Relaxed point defects in CdAlAsSe (Pmn21)

Each is one defect in a periodic cell, named by the atoms that it adds and removes. Nearby atoms may have rearranged, and its site needn't be the most stable one. Unless it was free, the lattice is the bulk crystal's, which may come from another functional.

Cd in place of one As atom (Al12As11Cd13Se12, charge +4, atomic moments summing to 0.4 μB), relaxed in r2SCAN:
48
Lattice="0 8.3568 -5.9284 0 8.3568 5.9284 12.3073 0 0" pbc="T T T"
Se 2.019 9.426 -4.213
Se 10.277 9.426 -4.226
Se 6.147 9.46 -4.178
Al 9.833 11.51 -3.26
Al 2.463 11.511 -3.248
Cd 6.153 7.061 -2.983
Al 6.148 11.549 -3.003
Cd 2.167 7.045 -2.923
Cd 10.143 7.048 -2.928
Cd 0.002 13.001 -2.616
As -0.001 3.255 -1.68
As 4.106 3.295 -1.608
As 8.199 3.296 -1.61
As 4.145 11.666 -1.581
As 8.154 11.666 -1.585
Se 0.001 7.195 -1.352
Se 4.135 7.244 -1.219
Se 8.173 7.245 -1.226
Al 0.002 5.113 -0.139
Al 4.206 5.155 -0.064
Al 8.106 5.156 -0.063
Cd 4.139 1.294 0.027
Cd 8.153 1.29 0.02
Cd 12.304 1.332 0.008
Cd 4.196 9.612 -0.014
Cd 8.114 9.61 -0.02
Al 4.146 13.551 -0.023
Al 8.16 13.551 -0.025
Al 0.001 13.873 0.364
Cd 0.005 9.029 0.461
As 2.025 5.131 1.314
As 10.283 5.136 1.311
As 2.109 13.39 1.344
As 6.154 13.391 1.348
As 10.198 13.393 1.34
As 6.152 5.072 1.383
Se 2.17 9.495 1.726
Se 6.157 9.472 1.745
Se 10.143 9.501 1.718
Cd 6.155 7.112 2.973
Cd 2.255 7.163 3.004
Cd 10.059 7.172 2.999
Al 2.073 11.566 2.973
Al 6.154 11.557 2.952
Al 10.233 11.57 2.972
Se 0.003 7.209 4.607
Se 4.164 7.277 4.739
Se 8.148 7.274 4.733

Cd in place of one Al atom (Al11As12Cd13Se12, charge -1), relaxed in r2SCAN:
48
Lattice="0 8.3568 -5.9284 0 8.3568 5.9284 12.3073 0 0" pbc="T T T"
Se 2.066 9.498 -4.219
Se 6.155 9.474 -4.188
Se 10.243 9.501 -4.22
Cd 2.03 7.093 -2.974
Cd 6.153 7.066 -2.953
Cd 10.277 7.099 -2.973
Al 2.085 11.584 -2.972
Al 6.153 11.567 -2.965
Al 10.22 11.587 -2.973
As 0 3.174 -1.747
As 12.305 11.696 -1.656
As 4.094 3.302 -1.641
As 8.21 3.305 -1.642
As 4.118 11.626 -1.591
As 8.186 11.629 -1.592
Se 0.001 7.417 -1.362
Se 4.104 7.216 -1.26
Se 8.202 7.219 -1.26
Cd 0.002 1.287 0.004
Cd 4.111 1.309 0.022
Cd 8.197 1.312 0.02
Al 4.117 5.138 -0.002
Al 8.188 5.142 -0.002
Cd 12.306 5.118 -0.007
Cd 4.132 9.584 0.011
Cd 8.178 9.587 0.012
Cd 0 9.68 -0.023
Al 4.103 13.493 -0.009
Al 8.202 13.495 -0.008
Al 12.306 13.508 -0.029
As 6.153 5.046 1.341
As 2.052 13.409 1.332
As 6.152 13.4 1.344
As 10.252 13.413 1.333
As 2.178 5.076 1.42
As 10.126 5.081 1.421
Se 2.07 9.437 1.676
Se 10.239 9.441 1.678
Se 6.155 9.443 1.756
Al 2.046 11.521 2.903
Al 10.26 11.524 2.904
Cd 6.153 7.046 3.001
Cd 2.084 7.085 3.016
Cd 10.224 7.089 3.017
Al 6.152 11.555 2.954
Se 0.001 7.245 4.697
Se 4.128 7.249 4.738
Se 8.179 7.252 4.738

Al in place of one Se atom (Al13As12Cd12Se11, charge +3), relaxed in r2SCAN:
48
Lattice="0 8.3568 -5.9284 0 8.3568 5.9284 12.3073 0 0" pbc="T T T"
Se 10.226 9.387 -4.27
Se 2.02 9.447 -4.234
Se 6.099 9.445 -4.183
Al 2.089 11.544 -3.011
Al 6.129 11.544 -2.988
Al 10.237 11.572 -2.982
Cd 6.138 7.049 -2.945
Cd 2.094 7.103 -2.919
Cd 10.243 7.084 -2.786
As 8.197 11.606 -1.657
As 0.006 11.657 -1.694
As 0.034 3.307 -1.637
As 4.116 3.312 -1.639
As 8.184 3.35 -1.649
As 4.098 11.625 -1.633
Se 0.036 7.239 -1.226
Se 4.121 7.252 -1.226
Se 8.169 7.251 -1.217
Cd 0.075 1.261 -0.063
Al 4.106 13.48 -0.065
Al 10.696 15.662 -0.097
Cd 4.084 1.337 0.024
Al 0.034 5.155 -0.012
Al 4.132 5.156 -0.043
Al 8.188 5.168 -0.017
Cd 0.051 9.633 -0.024
Cd 4.139 9.628 0.023
Cd 8.197 9.626 0.022
Al 8.146 13.404 -0.035
Cd 8.059 1.441 0.067
Al 0.049 13.262 0.083
As 2.075 5.029 1.319
As 10.272 5.011 1.301
As 6.133 13.412 1.319
As 2.082 13.465 1.34
As 10.24 13.454 1.332
As 6.166 5.045 1.353
Se 2.052 9.5 1.715
Se 6.186 9.459 1.744
Se 10.304 9.553 1.695
Cd 10.148 7.141 2.717
Cd 2.392 7.111 2.763
Cd 6.072 7.088 2.926
Al 2.087 11.585 2.937
Al 6.139 11.564 2.921
Al 10.265 11.547 3.046
Se 4.116 7.269 4.724
Se 8.385 7.258 4.799

Al in place of one Se atom (Al13As12Cd12Se11, charge +5), relaxed in r2SCAN:
48
Lattice="0 8.3568 -5.9284 0 8.3568 5.9284 12.3073 0 0" pbc="T T T"
Se 1.937 9.313 -4.408
Se 6.047 9.524 -4.187
Se 10.226 9.576 -4.12
Al 2.08 11.293 -3.17
Al 6.154 11.663 -3.083
Al 10.108 11.721 -3.03
Cd 2.02 7.077 -2.938
Cd 6.133 7.19 -2.882
Cd 10.239 7.192 -2.865
As 12.253 3.498 -1.707
As 0.048 11.826 -1.728
As 4.096 3.334 -1.641
As 4.041 11.634 -1.643
As 8.13 11.707 -1.621
As 8.16 3.334 -1.547
Al 2.166 13.356 -1.362
Se 4.03 7.266 -1.256
Se 8.185 7.339 -1.233
Se 0.019 7.366 -1.248
Al 4.113 5.184 -0.05
Al 8.182 13.577 -0.093
Cd 4.095 1.342 -0.013
Al 8.141 5.249 -0.049
Al 12.233 5.296 -0.03
Cd 8.144 9.693 0.025
Cd 12.239 9.688 -0.014
Cd 8.153 1.374 0.124
Cd 12.114 1.758 0.131
Cd 4.1 9.588 0.052
Al 4.355 13.414 0.146
Al 12.197 12.962 0.416
As 2.005 4.929 1.299
As 6.107 5.183 1.335
As 10.202 5.186 1.313
As 2.098 13.384 1.312
As 10.146 13.551 1.39
As 6.293 13.475 1.469
Se 1.98 9.533 1.681
Se 6.107 9.496 1.749
Se 10.237 9.625 1.7
Cd 2.27 7.163 2.535
Cd 9.769 7.259 2.742
Cd 6.058 7.14 3.03
Al 2.046 11.52 3.039
Al 6.172 11.554 2.989
Al 10.13 11.666 2.982
Se 8.105 7.364 4.743
Se 3.818 7.09 4.751

Al in place of one Se atom (Al13As12Cd12Se11, charge -1), relaxed in r2SCAN:
48
Lattice="0 8.3568 -5.9284 0 8.3568 5.9284 12.3073 0 0" pbc="T T T"
Se 1.98 9.43 -4.225
Se 6.134 9.472 -4.227
Se 10.108 9.589 -4.056
Cd 2.017 7.053 -2.963
Cd 10.283 7.132 -2.952
Al 2.042 11.495 -2.991
Al 6.122 11.574 -2.993
Cd 6.126 7.107 -2.922
Al 10.216 11.675 -2.904
As 12.285 3.328 -1.669
As 4.134 3.239 -1.57
As 8.194 3.324 -1.621
As 0.011 11.598 -1.61
As 4.087 11.607 -1.607
As 8.142 11.734 -1.6
Se 0.003 7.238 -1.207
Se 4.07 7.226 -1.222
Se 8.198 7.246 -1.24
Cd 4.045 1.158 0.012
Cd 8.21 1.248 -0.024
Cd 12.063 1.365 0.046
Al 4.093 5.129 -0.004
Al 12.281 5.105 -0.036
Al 8.189 5.162 0.007
Cd 8.109 9.661 -0.043
Al 0.182 13.407 0.035
Al 4.112 13.495 -0.029
Al 8.231 13.592 -0.02
Cd 0.045 9.625 0.06
Cd 4.033 9.61 0.079
As 2.03 4.958 1.303
As 10.24 5.109 1.349
As 6.171 13.471 1.332
As 10.292 13.477 1.32
As 6.131 5.099 1.368
As 2.165 13.302 1.442
Se 10.183 9.591 1.615
Se 6.13 9.478 1.747
Se 2.031 9.362 1.816
Cd 10.76 7.263 2.794
Al 6.151 11.592 2.941
Al 10.238 11.627 2.921
Cd 1.416 6.829 3.012
Al 2.084 11.462 3.011
Cd 6.118 7.098 3.078
Se 3.864 7.169 4.598
Se 8.375 7.262 4.574
Al 12.099 7.349 5.124

Al in place of one Se atom (Al13As12Cd12Se11, charge -3), relaxed in r2SCAN:
48
Lattice="0 8.3568 -5.9284 0 8.3568 5.9284 12.3073 0 0" pbc="T T T"
Se 6.138 9.478 -4.152
Se 2.048 9.53 -4.131
Se 10.229 9.521 -4.124
Cd 1.975 7.086 -2.994
Cd 10.278 7.079 -2.99
Al 2.023 11.615 -2.961
Al 6.13 11.599 -2.975
Al 10.235 11.607 -2.96
Cd 6.136 7.073 -2.905
As 12.277 3.405 -1.697
As 4.101 3.228 -1.61
As 8.147 3.224 -1.603
As 12.281 11.637 -1.6
As 4.093 11.719 -1.612
As 8.165 11.714 -1.611
Se 4.053 7.223 -1.243
Se 8.207 7.222 -1.228
Se 12.283 7.29 -1.203
Cd 12.296 1.344 -0.071
Al 4.071 5.104 -0.038
Al 8.185 5.102 -0.032
Al 12.284 5.147 -0.048
Cd 4.043 9.67 -0.007
Cd 8.216 9.673 0.006
Al 4.082 13.553 0.023
Al 8.175 13.556 0.013
Al 12.271 13.57 -0.047
Cd 4.061 1.206 0.052
Cd 8.225 1.197 0.055
Cd 12.28 9.682 0.094
As 2.04 5.037 1.288
As 10.219 5.024 1.286
As 6.126 5.071 1.323
As 2.047 13.375 1.369
As 6.128 13.41 1.382
As 10.198 13.365 1.373
Se 6.126 9.443 1.683
Se 10.192 9.447 1.727
Se 2.069 9.46 1.716
Al 2.052 11.54 2.94
Al 6.128 11.514 2.938
Al 10.193 11.529 2.944
Cd 6.125 7.057 3.047
Cd 10.609 6.935 3.081
Cd 1.66 6.962 3.08
Se 4.084 7.233 4.697
Se 8.186 7.238 4.671
Al 12.289 7.426 4.9

Al in place of one Se atom (Al13As12Cd12Se11, charge +2, atomic moments summing to 0.4 μB), relaxed in r2SCAN:
48
Lattice="0 8.3568 -5.9284 0 8.3568 5.9284 12.3073 0 0" pbc="T T T"
Se 1.985 9.44 -4.288
Se 6.098 9.489 -4.201
Se 10.156 9.515 -4.117
Cd 2.062 7.102 -2.974
Al 2.067 11.497 -3.013
Al 6.129 11.573 -2.977
Cd 6.115 7.117 -2.924
Cd 10.215 7.142 -2.856
Al 10.21 11.594 -2.927
As 0.004 11.511 -1.683
As 0.038 3.239 -1.592
As 4.111 3.333 -1.644
As 8.202 3.352 -1.642
As 4.087 11.63 -1.631
As 8.167 11.692 -1.604
Se 0.014 7.179 -1.255
Se 4.07 7.26 -1.226
Se 8.165 7.277 -1.208
Al 10.925 15.482 -0.381
Al 0.043 13.25 -0.058
Cd 12.183 1.144 -0.025
Cd 4.064 1.345 0.011
Al 0.027 5.113 -0.02
Al 4.115 5.166 -0.03
Al 8.186 5.183 -0.02
Cd 0.038 9.531 0.001
Cd 4.129 9.633 0.03
Cd 8.199 9.667 0.022
Al 4.097 13.482 -0.047
Al 8.153 13.478 0.021
Cd 8.147 1.433 0.093
As 2.061 5.016 1.342
As 10.267 4.996 1.297
As 2.046 13.436 1.311
As 10.267 13.482 1.336
As 6.162 5.076 1.357
As 6.12 13.462 1.353
Se 2.055 9.478 1.735
Se 10.292 9.557 1.713
Se 6.181 9.488 1.752
Cd 10.25 7.116 2.697
Cd 2.399 7.09 2.798
Al 2.063 11.582 2.943
Al 6.154 11.597 2.936
Cd 6.183 7.11 2.959
Al 10.299 11.586 3.039
Se 4.164 7.266 4.72
Se 8.446 7.29 4.797

Al in place of one Se atom (Al13As12Cd12Se11, charge +4, atomic moments summing to 0.5 μB), relaxed in r2SCAN:
48
Lattice="0 8.3568 -5.9284 0 8.3568 5.9284 12.3073 0 0" pbc="T T T"
Se 1.971 9.355 -4.369
Se 10.193 9.526 -4.152
Se 6.056 9.546 -4.146
Al 2.026 11.373 -3.16
Al 6.108 11.691 -3.053
Al 10.116 11.649 -2.998
Cd 2.017 7.095 -2.927
Cd 6.137 7.182 -2.879
Cd 10.221 7.156 -2.89
As 12.265 3.422 -1.702
As 12.291 11.653 -1.687
As 8.157 3.323 -1.58
As 4.109 3.351 -1.629
As 3.979 11.734 -1.635
As 8.106 11.712 -1.624
Al 2.019 13.514 -1.377
Se 4.036 7.307 -1.25
Se 12.299 7.296 -1.26
Se 8.191 7.313 -1.219
Al 4.111 5.213 -0.052
Al 8.18 13.571 -0.081
Cd 4.126 1.349 -0.005
Al 8.156 5.211 -0.046
Al 12.248 5.234 -0.043
Cd 12.231 9.597 0.007
Cd 4.043 9.663 0.031
Cd 8.116 9.693 0.008
Cd 8.116 1.371 0.103
Al 4.306 13.53 0.114
Cd 12.142 1.691 0.152
Al 12.198 13.01 0.333
As 2.015 4.985 1.279
As 10.219 5.103 1.313
As 6.119 5.186 1.326
As 2.082 13.406 1.337
As 6.261 13.491 1.443
As 10.151 13.504 1.385
Se 1.97 9.512 1.711
Se 6.08 9.518 1.715
Se 10.206 9.578 1.692
Cd 2.253 7.169 2.691
Cd 9.848 7.194 2.723
Cd 6.168 7.163 3.001
Al 2.067 11.531 3.025
Al 6.157 11.574 2.961
Al 10.152 11.621 2.976
Se 4.062 7.23 4.739
Se 8.208 7.352 4.736

Al in place of one Se atom (Al13As12Cd12Se11, charge -2, atomic moments summing to 0.4 μB), relaxed in r2SCAN:
48
Lattice="0 8.3568 -5.9284 0 8.3568 5.9284 12.3073 0 0" pbc="T T T"
Se 2.021 9.488 -4.164
Se 6.131 9.47 -4.188
Se 10.184 9.549 -4.104
Cd 2 7.073 -2.98
Cd 10.286 7.103 -2.975
Al 2.037 11.559 -2.965
Al 6.126 11.586 -2.985
Cd 6.134 7.088 -2.909
Al 10.23 11.631 -2.934
As 12.28 3.372 -1.681
As 4.114 3.236 -1.588
As 8.161 3.266 -1.599
As 12.299 11.619 -1.6
As 4.096 11.669 -1.603
As 8.154 11.718 -1.608
Se 4.063 7.223 -1.23
Se 8.207 7.235 -1.235
Se 12.3 7.264 -1.205
Cd 4.046 1.18 0.032
Cd 8.214 1.212 0.024
Cd 12.203 1.339 -0.029
Al 4.083 5.118 -0.015
Al 8.186 5.134 -0.01
Al 12.284 5.128 -0.042
Cd 4.054 9.64 0.031
Cd 8.166 9.665 -0.018
Al 0.039 13.483 0.015
Al 4.09 13.529 0.001
Al 8.202 13.571 -0.004
Cd 0.007 9.65 0.071
As 2.034 5.002 1.302
As 6.129 5.089 1.349
As 10.231 5.06 1.318
As 2.092 13.343 1.402
As 6.147 13.443 1.356
As 10.222 13.4 1.372
Se 2.058 9.433 1.749
Se 6.133 9.461 1.719
Se 10.19 9.51 1.678
Cd 10.694 7.107 2.914
Al 6.136 11.555 2.942
Cd 1.525 6.94 2.997
Al 2.063 11.511 2.977
Al 10.205 11.567 2.951
Cd 6.117 7.078 3.073
Se 3.96 7.202 4.633
Se 8.281 7.245 4.617
Al 12.229 7.378 4.996

Al in place of one Cd atom (Al13As12Cd11Se12, charge +1), relaxed in r2SCAN:
48
Lattice="0 8.3568 -5.9284 0 8.3568 5.9284 12.3073 0 0" pbc="T T T"
Se 1.915 9.5 -4.335
Se 10.389 9.5 -4.335
Se 6.153 9.461 -4.216
Cd 6.152 7.049 -2.981
Cd 2.042 7.074 -2.962
Cd 10.264 7.076 -2.965
Al 2.025 11.61 -3.009
Al 6.151 11.572 -3.014
Al 10.278 11.611 -3.009
As 4.086 11.62 -1.664
As 8.216 11.621 -1.665
As 4.101 3.305 -1.618
As 8.202 3.306 -1.618
As 12.305 11.714 -1.626
As 12.305 3.129 -1.485
Se -0.001 7.219 -1.255
Se 4.099 7.258 -1.278
Se 8.208 7.259 -1.28
Cd 4.124 1.265 -0.014
Cd 8.179 1.266 -0.015
Al 12.305 5.138 0.009
Al 4.101 5.176 -0.03
Al 8.203 5.177 -0.031
Cd 0.002 9.649 -0.009
Cd 4.124 9.626 0.014
Cd 8.184 9.626 0.012
Al 4.086 13.455 -0.024
Al 8.216 13.456 -0.024
Al 12.305 13.536 0.035
Al 12.306 1.196 0.086
As 2.05 5.114 1.346
As 6.151 5.081 1.324
As 10.252 5.115 1.346
As 6.151 13.381 1.313
As 2.04 13.385 1.372
As 10.262 13.385 1.37
Se 2.048 9.471 1.707
Se 6.155 9.454 1.741
Se 10.262 9.473 1.706
Al 6.152 11.557 2.943
Cd 2.061 7.127 3.003
Cd 6.153 7.066 3.003
Cd 10.245 7.129 3.001
Al 2.045 11.521 2.985
Al 10.259 11.521 2.984
Se 4.092 7.213 4.715
Se 8.215 7.214 4.715
Se -0.001 7.403 4.807

Se in place of one As atom (Al24As23Cd24Se25, charge +1), relaxed in r2SCAN:
96
Lattice="0 8.3568 -11.8568 0 -8.3568 -11.8568 -12.3073 8.3568 0" pbc="T T T"
As -6.15 5.065 -22.377
Se -2.028 1.117 -21.975
Al -6.157 3.211 -20.78
Al -2.124 3.214 -20.815
Cd -10.229 7.061 -20.742
As -8.198 3.289 -19.411
As -4.106 3.285 -19.396
Se 0 -1.137 -19.054
Se -8.201 7.231 -19.023
Al -0.001 -3.232 -17.798
Cd -4.136 1.251 -17.777
Al -8.201 5.135 -17.803
Al -4.115 5.15 -17.806
Cd -8.171 9.609 -17.778
Cd 0 1.124 -17.675
As -10.254 5.058 -16.45
As -2.059 5.053 -16.45
As -2.054 -3.298 -16.449
As -6.154 5.065 -16.44
Se -6.16 1.115 -16.054
Se -2.079 1.122 -16.062
Se -10.229 9.479 -16.062
Se -6.148 9.472 -16.054
Cd -6.154 -1.273 -14.803
Cd -2.057 -1.291 -14.806
Al -10.255 3.207 -14.844
Al -6.156 3.212 -14.837
Al -2.053 3.215 -14.827
Cd -10.25 7.065 -14.806
Cd -6.154 7.084 -14.803
Cd -2.051 7.086 -14.813
Al -10.256 11.572 -14.828
As 0 -5.068 -13.489
As -8.21 3.285 -13.479
As -4.106 3.285 -13.482
As -0.001 3.284 -13.483
As -8.203 11.643 -13.483
Se -8.212 -1.126 -13.097
Se -4.1 -1.124 -13.092
Se 0 -1.12 -13.104
Se -8.208 7.233 -13.092
Se -4.096 7.23 -13.097
Se 0 7.226 -13.103
Cd 0 -7.094 -11.876
Al -4.103 -3.222 -11.877
Al -0.001 -3.218 -11.893
Al -8.205 5.135 -11.877
Al -4.104 5.135 -11.876
Al -0.001 5.136 -11.875
Al -8.204 13.492 -11.877
Cd -8.207 1.263 -11.849
Cd -4.111 1.268 -11.846
Cd 0 1.266 -11.845
Cd -8.197 9.626 -11.847
Cd -4.1 9.619 -11.849
As -2.038 -3.278 -10.509
As -10.27 5.079 -10.51
As -6.157 5.065 -10.521
As -2.052 5.056 -10.522
As -10.256 13.413 -10.523
Se -10.279 1.117 -10.119
Se -6.165 1.114 -10.136
Se -2.054 1.12 -10.139
Se -10.254 9.476 -10.14
Se -6.143 9.471 -10.136
Al -10.184 3.214 -8.959
Cd -6.158 -1.273 -8.887
Cd -2.082 -1.247 -8.883
Al -6.151 3.211 -8.924
Al -2.057 3.21 -8.911
Cd -10.226 7.109 -8.883
Cd -6.149 7.083 -8.887
Cd -2.078 7.062 -8.885
Al -10.251 11.567 -8.912
As -4.109 3.288 -7.554
As 0 3.284 -7.56
Se 0 -5.085 -7.538
As -8.202 3.285 -7.54
Se -4.113 -1.117 -7.165
Se 0 -1.138 -7.191
Se -8.194 7.24 -7.165
Se -4.107 7.231 -7.166
Al -0.001 -3.155 -5.894
Cd -4.103 1.276 -5.914
Cd 0 1.272 -5.915
Al -4.106 5.135 -5.945
Al -8.194 5.151 -5.949
Cd -8.204 9.634 -5.915
As -10.251 5.053 -4.595
As -6.154 5.065 -4.584
Se -2.05 1.111 -4.21
Se -10.257 9.468 -4.211
Al -6.151 3.212 -2.981
Al -2.053 3.207 -2.987
Cd -10.256 7.085 -2.956
As -4.097 3.284 -1.622

As in place of one Se atom (Al24As25Cd24Se23, charge -1), relaxed in r2SCAN:
96
Lattice="0 8.3568 -11.8568 0 -8.3568 -11.8568 -12.3073 8.3568 0" pbc="T T T"
As -6.161 5.061 -22.37
Se -2.05 1.119 -21.986
Al -6.155 3.211 -20.76
Al -2.045 3.224 -20.765
Cd -10.266 7.083 -20.737
As -8.208 3.279 -19.403
As -4.103 3.288 -19.403
Se -0.001 -1.125 -19.012
Se -8.221 7.228 -19.021
Al -0.001 -3.232 -17.808
Cd -4.098 1.267 -17.773
Cd 0 1.272 -17.775
Al -8.21 5.131 -17.799
Al -4.1 5.144 -17.794
Cd -8.21 9.624 -17.772
As -2.048 -3.296 -16.437
As -2.054 5.044 -16.434
As -10.26 5.06 -16.438
As -6.158 5.055 -16.442
Se -6.153 1.114 -16.064
Se -2.05 1.111 -16.051
Se -10.258 9.467 -16.051
Se -6.155 9.471 -16.064
Cd -6.155 -1.277 -14.811
Cd -2.051 -1.278 -14.801
Al -10.256 3.206 -14.832
Al -6.158 3.206 -14.837
Al -2.058 3.21 -14.829
Cd -10.257 7.078 -14.801
Cd -6.152 7.079 -14.811
Cd -2.052 7.086 -14.832
Al -10.251 11.567 -14.83
As -0.001 -5.064 -13.472
As -8.203 3.291 -13.477
As -4.111 3.28 -13.475
As -0.001 3.274 -13.472
As -8.197 11.637 -13.476
Se -8.206 -1.127 -13.095
Se -4.111 -1.128 -13.093
Se 0 -1.127 -13.09
Se -8.197 7.229 -13.093
Se -4.102 7.229 -13.095
Se 0 7.231 -13.104
Al -4.101 -3.225 -11.864
Al 0 -3.224 -11.853
Al -8.206 5.133 -11.864
Al -4.099 5.133 -11.872
Al -0.001 5.137 -11.879
Al -8.209 13.49 -11.873
Cd 0 -7.092 -11.847
Cd -8.211 1.268 -11.845
Cd -4.106 1.266 -11.836
Cd 0 1.263 -11.817
Cd -8.202 9.624 -11.836
Cd -4.097 9.624 -11.846
As -2.063 -3.283 -10.512
As -10.245 5.074 -10.512
As -6.147 5.061 -10.513
As -2.049 5.064 -10.513
As -10.259 13.42 -10.514
Se -10.258 1.118 -10.13
Se -6.167 1.114 -10.128
Se -2.071 1.112 -10.135
Se -10.237 9.469 -10.135
Se -6.141 9.471 -10.128
Cd -6.158 -1.28 -8.874
Al -10.263 3.223 -8.909
Al -6.153 3.211 -8.904
Al -2.044 3.203 -8.913
Cd -6.149 7.077 -8.874
Cd -2.042 7.084 -8.88
Al -10.264 11.559 -8.913
Cd -1.944 -1.292 -8.805
Cd -10.364 7.065 -8.805
As 0 -5.071 -7.542
As -8.204 3.289 -7.547
As -4.1 3.279 -7.546
As 0 3.282 -7.544
Se -4.13 -1.133 -7.171
As -0.001 -1.11 -7.153
Se -8.178 7.224 -7.172
Se -4.087 7.227 -7.164
Al -0.001 -3.172 -5.961
Cd 0 1.173 -5.983
Cd -4.083 1.244 -5.916
Al -8.208 5.145 -5.938
Al -4.098 5.13 -5.941
Cd -8.223 9.601 -5.917
As -10.255 5.043 -4.578
As -6.15 5.055 -4.585
Se -2.047 1.13 -4.193
Se -10.261 9.486 -4.194
Al -6.15 3.206 -2.98
Al -2.052 3.207 -2.975
Cd -10.255 7.086 -2.976
As -4.105 3.29 -1.619
